Relaxed point defects in Ag2Ba2ZnO2Se2 (Cmce)

Each is one defect in a periodic cell, named by the atoms that it adds and removes. Nearby atoms may have rearranged, and its site needn't be the most stable one. Unless it was free, the lattice is the bulk crystal's, which may come from another functional.

Ag in place of one O atom (Ag17Ba16O15Se16Zn8, charge +3), loosely relaxed in r2SCAN:
72
Lattice="0 -12.1255 0 10.0795 -3.0314 -6.0628 10.0795 3.0314 6.0628" pbc="T T T"
O 10.114 -7.785 -4.641
O 10.017 -11.212 -4.421
Ag 9.079 -13.378 -4.314
O 10.036 -4.795 -4.198
Se 6.725 -12.165 -3.059
Ba 8.343 -9.248 -3.11
Ba 12.01 -9.008 -3.061
Zn 10.101 -6.276 -3.064
Se 13.306 -12.099 -2.965
Se 6.717 -6.227 -3.002
Se 13.376 -6.044 -3.028
Ba 11.817 -3.151 -2.916
Zn 10.577 -11.852 -2.701
Ba 8.159 -3.449 -2.619
O 9.966 -1.449 -2.139
Ag 4.988 -10.63 -1.584
O 10.129 -7.53 -1.647
Ag 15.087 -4.497 -1.578
Ag 15.03 -1.532 -1.63
Ag 15.149 -10.648 -1.511
Ag 4.955 -7.638 -1.497
Ag 15.108 -7.522 -1.534
Ag 5.05 -4.611 -1.425
Ag 5.037 -1.431 -1.418
O 10.223 -10.491 -1.326
O 10.118 -4.466 -1.195
Ba 18.254 -8.616 -0.428
Se 6.765 -9.147 -0.083
Zn 10.233 -9.009 -0.123
Ba 1.803 -8.922 -0.07
Ba 8.379 -0.074 -0.051
Se 13.429 -9.13 -0.015
Ba 8.302 -6.15 0.022
Ba 11.96 -6.077 -0.034
Se 3.249 -6.02 -0.003
Se 16.772 -5.909 -0.022
Se 13.456 -2.965 0.024
Se 3.158 -12.011 0.059
Se 6.676 -3.017 0.137
Ba 1.793 -2.883 0.057
Ba 18.363 -2.94 0.094
Se 17.446 -11.829 0.227
Zn 10.13 -3.276 0.222
Ba 11.925 -0.027 0.221
O 10.088 -1.753 1.263
Ag 5.027 -10.623 1.411
O 10.147 -7.776 1.351
Ag 4.992 -7.662 1.433
Ag 15.176 -10.718 1.459
Ag 15.139 -7.611 1.494
Ag 4.98 -4.559 1.538
Ag 4.995 -1.402 1.533
Ag 15.019 -4.631 1.56
Ag 15.116 -1.605 1.636
O 10.096 -10.834 1.709
O 10.083 -4.748 1.726
Ba 8.25 -9.115 2.825
Zn 10.25 -6.25 2.836
Se 6.667 -6.127 2.932
Ba 11.952 -9.152 3.002
Se 13.269 -6.092 3.007
Ba 11.881 -2.996 3.045
Ba 8.317 -2.936 3.009
Se 13.505 0.016 3.086
Se 6.779 0.109 3.071
Zn 10.034 0.18 3.217
O 10.09 -7.324 4.414
O 10.077 -1.26 4.425
O 10.132 -4.172 4.737
O 10.115 1.675 4.669
Zn 9.777 -8.851 5.6
Zn 10.177 -2.722 5.903

Ag in place of one O atom (Ag17Ba16O15Se16Zn8, charge -1), loosely relaxed in r2SCAN:
72
Lattice="0 -12.1255 0 10.0795 -3.0314 -6.0628 10.0795 3.0314 6.0628" pbc="T T T"
Zn 10.082 -9.102 -5.969
O 10.077 -7.638 -4.72
Ag 10.045 -13.627 -4.518
O 10.099 -10.506 -4.494
O 10.077 -4.785 -4.229
Se 6.874 -12.151 -3.06
Se 13.328 -12.16 -3.063
Ba 8.279 -9.088 -3.06
Ba 11.879 -9.106 -3.057
Zn 10.083 -6.261 -3.104
Se 6.75 -6.113 -3.027
Se 13.4 -6.109 -3.03
Ba 8.237 -3.231 -2.857
Ba 11.907 -3.216 -2.872
Zn 10.02 -11.932 -2.792
O 10.081 -7.493 -1.683
Ag 5.063 -10.673 -1.55
Ag 15.105 -10.66 -1.541
Ag 5.034 -7.599 -1.496
Ag 15.126 -7.578 -1.496
Ag 5.04 -4.526 -1.54
Ag 15.116 -4.526 -1.547
Ag 5.029 -1.451 -1.511
Ag 15.133 -1.464 -1.514
O 10.066 -10.51 -1.396
O 10.093 -1.476 -1.405
O 10.076 -4.412 -1.221
Ba 18.295 -8.905 -0.157
Ba 1.863 -8.914 -0.138
Se 3.216 -12.101 0.001
Se 16.904 -12.094 0.009
Zn 10.073 -9.195 0.013
Se 6.8 -9.12 -0.021
Se 13.375 -9.118 -0.032
Ba 8.331 -6.073 -0.009
Ba 11.829 -6.072 -0.018
Se 3.325 -6.015 -0.005
Se 16.837 -6.007 -0.004
Ba 1.751 -3.001 -0.007
Se 6.755 -3.049 0.038
Se 13.403 -3.045 0.031
Ba 18.421 -2.98 -0.006
Zn 10.082 -2.936 -0.006
Ba 8.277 -0.061 0.047
Ba 11.877 -0.058 0.027
O 10.085 -7.788 1.303
Ag 5.018 -10.638 1.485
Ag 15.146 -10.617 1.522
Ag 5.034 -7.645 1.52
Ag 15.136 -7.642 1.538
Ag 5.054 -4.563 1.521
Ag 15.098 -4.568 1.515
O 10.08 -1.689 1.467
Ag 5.005 -1.488 1.477
Ag 15.146 -1.495 1.487
O 10.084 -10.776 1.587
O 10.08 -4.749 1.7
Ba 11.903 -9.106 2.945
Zn 10.095 -6.137 2.912
Ba 8.286 -9.103 2.975
Se 6.769 -6.074 2.992
Se 13.377 -6.065 2.993
Ba 8.341 -3.013 3.048
Ba 11.822 -3.015 3.046
Se 6.769 0.009 3.036
Zn 10.089 0.043 3.028
Se 13.389 0.004 3.028
O 10.094 -7.393 4.273
O 10.082 -1.303 4.39
O 10.094 1.612 4.517
O 10.078 -4.303 4.712
Zn 10.161 -9.043 5.727

Ag in place of one O atom (Ag17Ba16O15Se16Zn8, charge +2, atomic moments summing to 0.7 μB), relaxed in r2SCAN:
72
Lattice="0 -12.1255 0 10.0795 -3.0314 -6.0628 10.0795 3.0314 6.0628" pbc="T T T"
O 10.08 -7.732 -4.683
Ag 10.082 -13.679 -4.402
O 10.082 -10.851 -4.4
O 10.081 -4.769 -4.223
Ba 8.245 -9.087 -3.081
Ba 11.918 -9.084 -3.08
Zn 10.08 -6.228 -3.069
Se 6.822 -12.16 -3.042
Se 13.337 -12.16 -3.044
Se 6.734 -6.129 -3.024
Se 13.429 -6.128 -3.026
Zn 10.087 -11.754 -2.753
Ba 8.179 -3.265 -2.823
Ba 11.983 -3.264 -2.822
O 10.08 -1.389 -2.074
O 10.081 -7.494 -1.668
Ag 5.035 -10.646 -1.548
Ag 15.124 -10.647 -1.548
Ag 5.01 -7.597 -1.504
Ag 15.152 -7.598 -1.503
Ag 5.036 -4.538 -1.522
Ag 15.127 -4.538 -1.521
Ag 5.009 -1.448 -1.487
Ag 15.153 -1.448 -1.489
O 10.082 -10.466 -1.299
O 10.081 -4.422 -1.245
Zn 10.081 -9.022 -0.084
Ba 1.858 -8.878 -0.144
Ba 18.304 -8.878 -0.143
Se 3.169 -12.053 0.013
Se 16.994 -12.052 0.012
Se 6.768 -9.137 -0.042
Se 13.392 -9.136 -0.043
Ba 8.263 -6.108 -0.02
Ba 11.899 -6.107 -0.019
Se 3.319 -6.003 -0.01
Se 16.844 -6.004 -0.008
Ba 1.779 -2.951 0.037
Ba 18.382 -2.953 0.036
Se 6.717 -3.022 0.056
Se 13.447 -3.021 0.056
Ba 8.301 -0.059 0.058
Ba 11.862 -0.058 0.062
Zn 10.08 -3.25 0.184
O 10.081 -7.764 1.338
O 10.081 -1.75 1.255
Ag 4.995 -10.631 1.495
Ag 15.168 -10.631 1.494
Ag 5.03 -7.639 1.51
Ag 15.132 -7.638 1.51
Ag 5.064 -4.598 1.529
Ag 15.1 -4.599 1.529
Ag 4.994 -1.473 1.502
Ag 15.168 -1.473 1.503
O 10.081 -10.836 1.677
O 10.08 -4.75 1.7
Ba 8.24 -9.145 2.917
Ba 11.921 -9.144 2.92
Zn 10.08 -6.213 2.864
Se 6.799 -6.096 2.99
Se 13.362 -6.095 2.989
Ba 8.308 -2.999 3.04
Ba 11.854 -2.998 3.04
Se 6.74 0.018 3.042
Se 13.423 0.02 3.04
Zn 10.08 0.113 3.146
O 10.08 -7.383 4.344
O 10.08 -1.306 4.391
O 10.081 1.636 4.615
O 10.081 -4.259 4.758
Zn 10.077 -8.922 5.636
Zn 10.081 -2.85 5.983

Ag in place of one Se atom (Ag17Ba16O16Se15Zn8, charge +1), loosely relaxed in r2SCAN:
72
Lattice="0 -12.1255 0 10.0795 -3.0314 -6.0628 10.0795 3.0314 6.0628" pbc="T T T"
O 10.151 -13.855 -4.76
O 10.059 -7.772 -4.751
O 10.053 -10.804 -4.354
O 10.078 -4.747 -4.335
Se 13.376 -12.17 -3.071
Zn 10.061 -6.094 -3.053
Se 13.374 -6.016 -3.067
Se 6.75 -12.119 -3.035
Zn 10.069 -12.066 -2.986
Ba 8.288 -9.087 -3.039
Ba 11.856 -9.087 -3.048
Se 6.787 -6.059 -3.029
Ba 8.297 -3.032 -3.031
Ba 11.805 -3.033 -2.948
O 10.077 -7.39 -1.718
O 10.058 -1.301 -1.719
Ag 5.052 -10.599 -1.521
Ag 15.104 -10.613 -1.538
Ag 5.028 -7.541 -1.525
Ag 15.112 -7.55 -1.542
Ag 5.038 -4.55 -1.522
Ag 15.092 -4.537 -1.473
Ag 5.069 -1.509 -1.526
Ag 15.105 -1.501 -1.478
O 10.075 -10.422 -1.348
O 10.059 -4.334 -1.281
Zn 10.058 -9.066 -0.074
Se 6.756 -9.099 -0.008
Se 13.372 -9.097 -0.041
Ba 18.362 -9.12 -0.001
Ba 1.74 -9.042 0.005
Se 3.289 -6.062 0
Ba 8.291 -6.063 0
Ba 11.842 -6.062 0.001
Se 16.866 -6.064 0
Zn 20.107 -6.063 0
Ba 1.74 -3.083 -0.003
Se 6.756 -3.029 0.007
Se 13.372 -3.028 0.039
Ba 18.361 -3.008 0.001
Zn 0.049 0 0
Ag 3.344 -0.001 0
Ba 8.299 -0.001 -0.001
Ba 11.834 0 0
Se 16.862 0 0.001
Zn 10.057 -3.06 0.073
O 10.059 -7.793 1.281
O 10.074 -1.705 1.347
Ag 5.068 -10.618 1.526
Ag 15.105 -10.624 1.476
Ag 5.038 -7.576 1.52
Ag 15.092 -7.588 1.473
Ag 5.027 -4.584 1.526
Ag 15.113 -4.576 1.541
Ag 5.053 -1.526 1.52
Ag 15.104 -1.512 1.539
O 10.06 -10.826 1.719
O 10.077 -4.736 1.719
Ba 11.805 -9.091 2.949
Ba 8.298 -9.093 3.029
Se 6.786 -6.067 3.03
Ba 8.289 -3.039 3.038
Ba 11.855 -3.037 3.049
Zn 10.067 -0.058 2.989
Se 6.751 -0.008 3.036
Se 13.375 -6.107 3.065
Zn 10.062 -6.031 3.054
Se 13.377 0.049 3.069
O 10.079 -7.378 4.335
O 10.054 -1.322 4.355
O 10.06 -4.354 4.751
O 10.15 1.729 4.759

Ag in place of one Se atom (Ag17Ba16O16Se15Zn8, charge -1), loosely relaxed in r2SCAN:
72
Lattice="0 -12.1255 0 10.0795 -3.0314 -6.0628 10.0795 3.0314 6.0628" pbc="T T T"
O 9.932 -13.784 -4.697
O 10.074 -7.792 -4.733
O 10.091 -10.801 -4.363
O 10.054 -4.784 -4.326
Zn 10.013 -12.31 -3.22
Se 13.408 -12.204 -3.108
Se 6.847 -12.139 -3.087
Se 13.43 -6.019 -3.087
Ba 8.29 -3.073 -3.102
Ba 8.332 -9.133 -3.021
Ba 11.834 -9.147 -3.02
Se 6.767 -6.092 -3.013
Zn 10.071 -6.095 -3.019
Ba 11.819 -3.058 -3.003
O 10.111 -7.398 -1.704
O 10.083 -1.339 -1.721
Ag 15.082 -10.607 -1.562
Ag 15.108 -1.532 -1.552
Ag 5.042 -7.598 -1.492
Ag 15.133 -7.538 -1.535
Ag 5.054 -4.515 -1.511
Ag 15.139 -4.527 -1.53
Ag 5.082 -10.719 -1.401
Ag 5.084 -1.388 -1.405
O 10.087 -10.39 -1.28
O 10.099 -4.385 -1.336
Ba 18.367 -9.149 -0.055
Zn 10.047 -3.031 -0.059
Zn 0.484 -12.124 -0.008
Ba 1.74 -9.052 -0.027
Se 6.858 -9.053 0.011
Zn 10.049 -9.094 0.04
Se 13.405 -9.086 -0.027
Se 3.307 -6.067 -0.004
Ba 8.324 -6.067 -0.003
Ba 11.86 -6.063 -0.003
Se 16.889 -6.066 -0.005
Zn 20.111 -6.069 0
Ba 1.737 -3.075 0.021
Se 6.856 -3.08 -0.019
Se 13.399 -3.047 0.02
Ba 18.367 -2.988 0.042
Ag 3.088 -0.004 -0.007
Ba 8.311 -0.005 -0.007
Ba 11.808 -0.003 -0.005
Se 16.755 -0.002 -0.002
O 10.101 -7.751 1.328
O 10.086 -1.744 1.269
Ag 5.084 -10.744 1.395
Ag 5.082 -1.414 1.39
Ag 15.108 -10.603 1.542
Ag 5.053 -7.618 1.5
Ag 15.141 -7.606 1.526
Ag 15.13 -4.594 1.523
Ag 5.043 -4.531 1.484
Ag 15.081 -1.528 1.552
O 10.083 -10.796 1.711
O 10.111 -4.74 1.7
Ba 11.824 -9.078 2.989
Se 6.767 -6.041 3.003
Zn 10.072 -6.037 3.023
Ba 8.335 -3.001 3.011
Ba 11.833 -2.988 3.011
Ba 8.29 -9.061 3.089
Se 13.426 -6.115 3.077
Se 6.845 0.001 3.075
Se 13.409 0.072 3.096
Zn 10.014 0.179 3.211
O 10.057 -7.356 4.324
O 10.091 -1.329 4.351
O 10.074 -4.341 4.726
O 9.932 1.654 4.691

Ag in place of one Se atom (Ag17Ba16O16Se15Zn8, charge -3), loosely relaxed in r2SCAN:
72
Lattice="0 -12.1255 0 10.0795 -3.0314 -6.0628 10.0795 3.0314 6.0628" pbc="T T T"
O 9.96 -13.771 -4.698
O 10.078 -7.782 -4.727
O 10.132 -10.773 -4.388
O 10.077 -4.765 -4.331
Zn 9.947 -12.286 -3.209
Se 7.066 -12.134 -3.132
Se 13.366 -6.078 -3.057
Ba 8.317 -3.071 -3.114
Se 13.337 -12.078 -2.998
Ba 8.351 -9.116 -3.023
Ba 11.819 -9.129 -3.004
Se 6.762 -6.091 -3.014
Zn 10.094 -6.059 -2.996
Ba 11.852 -3.024 -3.006
O 10.091 -7.387 -1.69
O 10.077 -1.361 -1.707
Ag 15.181 -4.506 -1.613
Ag 15.144 -1.542 -1.634
Ag 5.016 -10.763 -1.48
Ag 15.088 -10.585 -1.51
Ag 5.032 -7.617 -1.494
Ag 15.12 -7.536 -1.505
Ag 5.032 -4.464 -1.53
Ag 4.994 -1.357 -1.485
O 10.064 -10.385 -1.281
O 10.075 -4.406 -1.349
Ba 18.414 -9.136 -0.072
Zn 10.028 -3 -0.108
Zn 0.517 -12.124 -0.009
Ba 1.763 -9.072 0.01
Se 6.825 -9.076 0.01
Se 13.4 -9.061 0.031
Se 3.301 -6.067 -0.004
Ba 8.313 -6.065 -0.003
Ba 11.844 -6.064 -0.002
Se 16.882 -6.068 -0.002
Ba 1.762 -3.06 -0.014
Se 6.823 -3.053 -0.021
Se 13.398 -3.07 -0.038
Ag 3.092 -0.003 -0.009
Ba 8.28 -0.003 -0.002
Ba 11.775 -0.003 -0.003
Se 16.77 -0.004 -0.003
Zn 10.025 -9.124 0.084
Ba 18.416 -3 0.065
O 10.075 -7.73 1.339
O 10.062 -1.75 1.27
Ag 4.991 -10.772 1.468
Ag 5.034 -7.666 1.52
Ag 15.118 -4.598 1.497
Ag 5.034 -4.514 1.486
Ag 15.084 -1.547 1.504
Ag 5.017 -1.366 1.462
Ag 15.148 -10.589 1.628
Ag 15.182 -7.632 1.613
O 10.072 -10.776 1.7
O 10.088 -4.752 1.685
Ba 11.851 -9.109 2.99
Zn 10.09 -6.077 2.995
Se 6.763 -6.044 3.005
Se 13.359 -6.047 3.047
Ba 8.351 -3.017 3.011
Ba 11.818 -3.006 2.99
Se 13.33 -0.055 2.984
Ba 8.318 -9.066 3.102
Se 7.049 -0.005 3.129
Zn 9.956 0.154 3.203
O 10.073 -7.374 4.328
O 10.129 -1.359 4.376
O 10.077 -4.356 4.715
O 9.958 1.638 4.692
Zn 10.084 -3.04 6.058

Ag in place of one Se atom (Ag17Ba16O16Se15Zn8, charge -2, atomic moments summing to 0.5 μB), loosely relaxed in r2SCAN:
72
Lattice="0 -12.1255 0 10.0795 -3.0314 -6.0628 10.0795 3.0314 6.0628" pbc="T T T"
O 9.946 -13.776 -4.693
O 10.079 -7.789 -4.738
O 10.108 -10.791 -4.361
O 10.067 -4.768 -4.338
Zn 9.973 -12.302 -3.207
Se 6.943 -12.134 -3.101
Se 13.407 -6.04 -3.08
Ba 8.298 -3.073 -3.121
Se 13.368 -12.125 -3.036
Ba 8.351 -9.119 -3.019
Ba 11.824 -9.129 -3.005
Se 6.767 -6.091 -3.016
Zn 10.085 -6.048 -2.996
Ba 11.842 -3.035 -3.013
O 10.106 -7.378 -1.703
O 10.071 -1.359 -1.711
Ag 15.162 -4.522 -1.577
Ag 15.126 -1.535 -1.596
Ag 15.081 -10.589 -1.528
Ag 5.041 -7.603 -1.488
Ag 15.129 -7.54 -1.518
Ag 5.043 -4.491 -1.521
Ag 5.057 -10.736 -1.427
O 10.087 -4.395 -1.354
Ag 5.03 -1.378 -1.447
O 10.076 -10.382 -1.274
Ba 18.394 -9.135 -0.06
Zn 10.029 -2.989 -0.122
Zn 0.501 -12.125 -0.007
Ba 1.751 -9.06 -0.002
Se 6.846 -9.066 0.017
Se 13.399 -9.063 0.012
Se 3.303 -6.067 -0.004
Ba 8.321 -6.064 -0.002
Ba 11.855 -6.063 -0.002
Se 16.888 -6.067 -0.003
Zn 20.142 -6.071 -0.003
Ba 1.749 -3.073 -0.004
Se 6.845 -3.066 -0.028
Se 13.396 -3.065 -0.02
Ag 3.082 -0.004 -0.008
Ba 8.305 -0.002 -0.003
Ba 11.782 -0.002 -0.002
Se 16.769 -0.004 -0.005
Zn 10.03 -9.129 0.093
Ba 18.394 -3.001 0.051
O 10.086 -7.74 1.344
O 10.073 -1.752 1.261
Ag 5.028 -10.754 1.433
Ag 5.056 -1.396 1.413
Ag 5.042 -7.645 1.512
Ag 15.127 -4.593 1.509
Ag 5.042 -4.527 1.481
Ag 15.082 -1.545 1.521
Ag 15.13 -10.599 1.588
Ag 15.167 -7.614 1.575
O 10.068 -10.776 1.704
O 10.105 -4.76 1.699
Ba 11.841 -9.099 2.999
Zn 10.085 -6.085 2.997
Se 6.765 -6.047 3.006
Ba 8.351 -3.016 3.006
Ba 11.823 -3.003 2.993
Se 13.369 -0.007 3.026
Ba 8.299 -9.064 3.107
Se 13.406 -6.09 3.071
Se 6.932 -0.005 3.096
Zn 9.975 0.17 3.2
O 10.066 -7.37 4.335
O 10.105 -1.341 4.349
O 10.079 -4.348 4.727
O 9.945 1.643 4.688

Ag in place of one Ba atom (Ag17Ba15O16Se16Zn8, charge -1), loosely relaxed in r2SCAN:
72
Lattice="0 -12.1255 0 10.0795 -3.0314 -6.0628 10.0795 3.0314 6.0628" pbc="T T T"
O 10.083 -13.85 -4.766
O 10.101 -7.769 -4.814
O 10.097 -4.702 -4.385
O 10.039 -10.822 -4.285
Ba 8.323 -2.974 -3.07
Ba 11.874 -2.985 -3.053
Se 13.437 -12.089 -3.011
Ba 8.368 -9.03 -3.014
Ba 11.865 -9.033 -3.027
Se 6.818 -6.042 -3.036
Se 13.413 -6.048 -3.046
Zn 10.079 -5.917 -2.999
Se 6.864 -12.094 -2.936
Zn 9.95 -11.923 -2.733
O 10.111 -7.286 -1.779
O 10.197 -1.384 -1.733
Ag 15.18 -4.523 -1.553
Ag 15.139 -10.575 -1.501
Ag 5.007 -10.548 -1.503
Ag 5.101 -7.569 -1.504
Ag 15.155 -7.554 -1.52
Ag 5.114 -4.51 -1.498
Ag 5.004 -1.516 -1.549
Ag 15.169 -1.529 -1.532
O 10.219 -10.372 -1.403
O 10.04 -4.296 -1.319
Zn 9.949 -2.745 -0.211
Ba 1.736 -3.048 -0.07
Ba 18.42 -3.027 -0.059
Ag 7.024 -12.116 -0.001
Se 16.872 -12.122 0
Se 6.879 -9.158 -0.003
Se 13.44 -9.078 0.025
Se 3.364 -6.064 -0.008
Ba 8.37 -6.081 0.011
Ba 11.815 -6.076 0.011
Se 16.913 -6.064 -0.01
Se 13.438 -3.056 -0.036
Se 6.879 -2.974 -0.013
Zn 0.01 0 0
Se 3.282 -0.007 -0.007
Ba 11.788 -0.006 -0.003
Ba 1.742 -9.078 0.081
Ba 18.41 -9.102 0.063
Zn 9.951 -9.403 0.191
O 10.042 -7.857 1.293
O 10.211 -1.769 1.384
Ag 4.998 -10.608 1.548
Ag 15.168 -10.593 1.532
Ag 5.116 -7.618 1.488
Ag 15.177 -7.598 1.54
Ag 5.096 -4.561 1.496
Ag 15.161 -4.573 1.511
Ag 5.015 -1.581 1.49
Ag 15.136 -1.549 1.501
O 10.201 -10.759 1.723
O 10.107 -4.836 1.765
Zn 9.952 -0.217 2.722
Se 6.875 -0.036 2.931
Ba 11.854 -9.132 3.045
Se 6.814 -6.082 3.038
Se 13.41 -6.072 3.039
Ba 8.35 -3.093 2.984
Ba 11.881 -3.087 2.999
Se 13.437 -0.029 3.01
Ba 8.342 -9.139 3.055
Zn 10.079 -6.123 3.07
O 10.041 -1.329 4.274
O 10.096 -7.411 4.386
O 10.099 -4.38 4.771
O 10.084 1.723 4.766
Zn 10.049 -3.016 6.017

Ag in place of one Zn atom (Ag17Ba16O16Se16Zn7, charge -1), relaxed in r2SCAN:
72
Lattice="0 -12.1255 0 10.0795 -3.0314 -6.0628 10.0795 3.0314 6.0628" pbc="T T T"
O 10.08 -7.777 -4.743
O 10.08 -13.641 -4.549
O 10.08 -10.746 -4.339
O 10.08 -4.824 -4.273
Zn 10.079 -12.202 -3.104
Se 6.785 -12.133 -3.04
Se 13.375 -12.132 -3.041
Ba 8.318 -9.128 -3.023
Ba 11.842 -9.128 -3.023
Se 6.779 -6.076 -3.027
Zn 10.08 -6.132 -2.993
Se 13.382 -6.076 -3.03
Ba 8.328 -3.037 -3.049
Ba 11.832 -3.039 -3.045
O 10.08 -7.423 -1.672
O 10.08 -1.315 -1.652
Ag 5.055 -10.597 -1.517
Ag 15.105 -10.596 -1.517
Ag 5.028 -7.563 -1.512
Ag 15.132 -7.564 -1.514
Ag 5.039 -4.535 -1.52
Ag 15.121 -4.534 -1.52
Ag 5.044 -1.501 -1.517
Ag 15.117 -1.501 -1.518
O 10.08 -10.405 -1.316
O 10.079 -4.363 -1.318
Ba 1.751 -9.102 -0.013
Se 6.786 -9.087 0.01
Zn 10.08 -9.115 0.022
Se 13.374 -9.085 0.008
Ba 18.408 -9.105 -0.013
Se 3.282 -6.064 -0.002
Ba 8.308 -6.064 -0.002
Ba 11.852 -6.061 -0.002
Se 16.877 -6.065 -0.001
Ba 1.75 -3.024 0.009
Se 6.785 -3.041 -0.011
Zn 10.08 -3.021 -0.026
Se 13.375 -3.038 -0.011
Ba 18.409 -3.026 0.007
Se 3.324 -0.002 -0.002
Ba 8.324 -0.002 -0.001
Ba 11.836 -0.001 -0.001
Se 16.836 -0.002 -0.003
O 10.08 -7.769 1.31
O 10.079 -1.727 1.309
Ag 5.043 -10.625 1.514
Ag 15.117 -10.626 1.513
Ag 5.039 -7.593 1.515
Ag 15.12 -7.593 1.515
Ag 5.029 -4.564 1.509
Ag 15.131 -4.564 1.508
Ag 5.055 -1.53 1.512
Ag 15.105 -1.529 1.513
O 10.08 -10.813 1.648
O 10.08 -4.707 1.666
Ba 8.329 -9.086 3.046
Ba 11.831 -9.085 3.046
Se 6.78 -6.05 3.024
Se 13.38 -6.051 3.022
Zn 10.08 -5.994 2.991
Ba 8.316 -3.002 3.017
Ba 11.844 -3.001 3.017
Se 6.786 0.007 3.037
Se 13.373 0.007 3.036
Zn 10.08 0.074 3.099
O 10.08 -7.304 4.269
O 10.08 -1.384 4.332
O 10.081 1.513 4.544
O 10.08 -4.352 4.735
Zn 10.08 -3.033 6.057
Ag 10.08 3.03 6.06

Ba in place of one O atom (Ag16Ba17O15Se16Zn8, charge +2), loosely relaxed in r2SCAN:
72
Lattice="0 -12.1255 0 10.0795 -3.0314 -6.0628 10.0795 3.0314 6.0628" pbc="T T T"
Zn 10.071 -15.059 -6.02
O 10.103 -7.798 -4.674
O 10.173 -10.959 -4.263
O 10.066 -4.893 -4.237
Ba 8.484 -12.774 -4.094
Ba 12.047 -9.057 -3.139
Zn 10.172 -6.364 -3.12
Se 6.721 -6.267 -3.069
Se 13.39 -6.029 -3.054
Se 13.282 -12.157 -2.957
Ba 8.36 -9.179 -3.022
Ba 11.816 -3.096 -2.967
Ba 8.306 -3.577 -2.827
Se 6.035 -11.878 -2.669
Zn 10.819 -11.846 -2.636
O 9.858 -1.334 -2.15
O 10.161 -7.569 -1.689
Ag 15.144 -7.529 -1.651
Ag 4.918 -7.515 -1.619
Ag 5.081 -4.613 -1.53
Ag 15.168 -4.515 -1.519
Ag 15.052 -10.634 -1.394
Ag 15.159 -1.451 -1.418
O 10.24 -10.541 -1.271
O 10.131 -4.458 -1.271
Ag 4.941 -1.701 -1.253
Ag 4.705 -10.238 -1.113
Ba 11.986 -6.068 -0.153
Ba 1.694 -9.006 -0.09
Zn 10.404 -9.043 -0.115
Se 3.237 -6.038 -0.061
Se 6.873 -9.148 0.003
Se 13.275 -9.111 -0.035
Ba 8.334 -6.201 0.027
Se 16.928 -6.123 -0.043
Se 6.851 -3.084 0.027
Ba 1.787 -2.95 0.05
Se 13.434 -3.039 0.002
Ba 18.37 -2.981 0.039
Ba 8.395 -0.038 0.006
Se 16.918 -11.998 0.061
Zn 10.112 -3.284 0.168
Se 3.207 0.015 0.152
Ba 11.947 -0.052 0.277
Ag 4.849 -7.886 1.206
Ag 15.128 -7.643 1.248
O 10.105 -1.76 1.218
O 10.218 -7.761 1.269
Ag 15.079 -4.705 1.428
Ag 4.943 -4.397 1.351
Ag 15.148 -1.532 1.537
Ag 5.05 -10.712 1.646
Ag 15.135 -10.662 1.593
Ag 5.093 -1.467 1.571
O 10.042 -4.716 1.659
O 10.153 -10.834 1.763
Zn 10.516 -6.25 2.639
Se 6.348 -6.224 2.729
Se 13.255 -6.047 2.938
Ba 8.35 -2.883 2.944
Ba 8.414 -9.12 2.953
Ba 11.868 -3.01 3.019
Ba 12.015 -9.13 3.097
Se 13.402 -0.053 3.121
Se 6.821 0.052 3.094
Zn 10.12 0.205 3.288
O 10.186 -7.319 4.149
O 10.054 -1.303 4.42
O 10.135 -4.204 4.706
O 10.1 1.681 4.737
Ba 8.287 -5.868 4.958
Zn 10.124 -2.82 5.934

Ba in place of one O atom (Ag16Ba17O15Se16Zn8, charge +4), loosely relaxed in r2SCAN:
72
Lattice="0 -12.1255 0 10.0795 -3.0314 -6.0628 10.0795 3.0314 6.0628" pbc="T T T"
Ba 9.623 -14.291 -4.891
O 10.069 -7.839 -4.793
O 9.968 -11.389 -4.569
O 10.006 -4.592 -4.16
Ba 8.26 -9.019 -3.095
Ba 11.833 -9.025 -3.064
Se 13.322 -12.156 -3.038
Se 6.742 -12.142 -3
Se 6.713 -6.113 -2.958
Se 13.321 -6.05 -3.005
Zn 9.981 -11.907 -2.787
Zn 10.033 -5.939 -2.846
Ba 12.017 -3.15 -2.684
Ba 7.949 -3.245 -2.441
O 9.965 -1.573 -2.251
O 10.038 -7.456 -1.752
Ag 15.201 -10.745 -1.666
Ag 15.165 -7.378 -1.583
Ag 5.019 -10.586 -1.531
Ag 5.025 -7.597 -1.458
Ag 4.941 -4.553 -1.48
Ag 15.098 -4.445 -1.46
Ag 4.925 -1.406 -1.455
O 10.043 -10.533 -1.425
Ag 15.126 -1.483 -1.416
O 10.036 -4.499 -1.209
Se 13.607 -9.123 -0.243
Ba 18.073 -8.696 -0.144
Zn 9.925 -9.254 -0.048
Se 6.786 -9.174 -0.019
Ba 1.946 -8.806 -0.003
Ba 11.857 -6.188 0.018
Se 3.282 -5.997 0.006
Se 16.819 -5.883 -0.01
Ba 11.868 -0.099 0.011
Se 16.896 -12.083 0.069
Se 3.076 -11.982 0.06
Ba 8.303 -6.217 0.112
Ba 1.778 -3.003 0.091
Se 13.416 -3.035 0.12
Ba 18.395 -2.93 0.077
Ba 8.243 -0.097 0.096
Se 6.481 -2.981 0.203
Zn 10.132 -3.35 0.254
O 10.104 -7.915 1.239
O 10.072 -1.771 1.201
Ag 15.168 -10.638 1.503
Ag 5.068 -7.586 1.498
Ag 15.146 -7.535 1.495
O 10.122 -10.852 1.584
Ag 5.098 -10.497 1.643
Ag 4.955 -4.654 1.629
Ag 15.06 -4.58 1.633
Ag 15.138 -1.483 1.598
O 10.116 -4.8 1.731
Ag 4.967 -1.4 1.712
Ba 12.134 -9.131 2.365
Ba 8.345 -9.068 3.011
Se 6.798 -6.062 3.008
Se 13.304 -6.102 3.043
Ba 8.279 -2.924 2.985
Ba 11.909 -2.947 3.014
Se 6.767 0.08 3.074
Se 13.358 0.062 3.051
Zn 10.186 0.168 3.135
Zn 10.193 -5.881 3.276
O 10.098 -1.312 4.334
O 10.138 -7.336 4.583
O 10.107 1.629 4.605
O 10.053 -4.32 4.655
Zn 11.112 -8.978 4.947
Zn 10.076 -2.804 5.787
